Relaxed surfaces of GeTeLu2 (I41/amd)

Miller indices refer to the conventional cell with roughly a = 5.9 Å, c = 11.8 Å. A slab's termination, or an adsorbate's site, needn't be the most stable one. Unless it was free, the lattice is the bulk crystal's, which may come from another functional.

A (100) slab (8 Ge, 16 Lu and 8 Te atoms), relaxed in r2SCAN+rVV10:
32
Lattice="5.8713 0 0 0 11.825 0 0 0 24.0469" pbc="T T F"
Te 0 5.933 7.316
Te 2.936 8.848 7.316
Ge 0 0.013 7.659
Lu 2.936 0.165 7.685
Lu 0 2.791 7.685
Ge 2.936 2.943 7.659
Lu 2.936 5.693 7.88
Lu 0 9.088 7.88
Lu 0 6.074 10.445
Lu 2.936 8.707 10.445
Lu 2.936 3.12 10.536
Lu 0 11.661 10.536
Te 0 2.968 10.626
Ge 2.936 5.928 10.607
Ge 0 8.854 10.607
Te 2.936 11.814 10.626
Ge 0 0.015 13.44
Ge 2.936 2.941 13.44
Te 0 5.901 13.421
Te 2.936 8.88 13.421
Lu 2.936 5.748 13.511
Lu 0 9.033 13.511
Lu 2.936 0.162 13.602
Lu 0 2.795 13.602
Lu 2.936 3.175 16.167
Lu 0 11.606 16.167
Ge 2.936 5.926 16.387
Lu 0 6.078 16.362
Lu 2.936 8.704 16.362
Ge 0 8.856 16.387
Te 2.936 0.021 16.73
Te 0 2.935 16.73

A (001) slab (6 Ge, 12 Lu and 6 Te atoms), relaxed in r2SCAN+rVV10:
24
Lattice="5.8713 0 0 0 5.8713 0 0 0 30.3797" pbc="T T F"
Te 2.936 0 7.506
Ge 0 2.936 7.746
Lu 0 0 7.856
Lu 2.936 2.936 8.027
Lu 0 2.936 10.54
Te 0 0 10.82
Ge 2.936 2.936 10.762
Lu 2.936 0 10.882
Lu 2.936 2.936 13.528
Ge 2.936 0 13.671
Te 0 2.936 13.699
Lu 0 0 13.939
Lu 2.936 0 16.441
Ge 0 0 16.709
Te 2.936 2.936 16.681
Lu 0 2.936 16.852
Lu 0 0 19.497
Te 2.936 0 19.56
Ge 0 2.936 19.618
Lu 2.936 2.936 19.84
Lu 0 2.936 22.352
Lu 2.936 0 22.524
Ge 2.936 2.936 22.634
Te 0 0 22.874

A (101) slab (6 Ge, 12 Lu and 6 Te atoms), relaxed in r2SCAN+rVV10:
24
Lattice="5.8713 0 0 -2.9356 6.6012 0 0 0 29.7015" pbc="T T F"
Te 0 1.492 7.334
Lu 2.936 1.532 8.015
Lu 0 4.049 9.033
Ge 2.936 3.988 9.024
Lu 2.936 6.527 10.018
Ge 0 6.575 10.25
Lu 2.936 2.508 11.524
Te 0 2.671 11.597
Te 2.936 5.371 12.809
Lu 0 5.472 12.994
Ge 2.936 1.377 14.203
Lu 0 1.509 14.307
Lu 2.936 3.897 15.395
Ge 0 4.029 15.498
Lu 0 6.535 16.707
Te 0 0.036 16.892
Te 2.936 2.736 18.104
Lu 0 2.898 18.178
Ge 0 5.432 19.451
Lu 2.936 5.48 19.683
Ge 0 1.418 20.677
Lu 2.936 1.358 20.668
Lu 0 3.875 21.686
Te 2.936 3.914 22.367
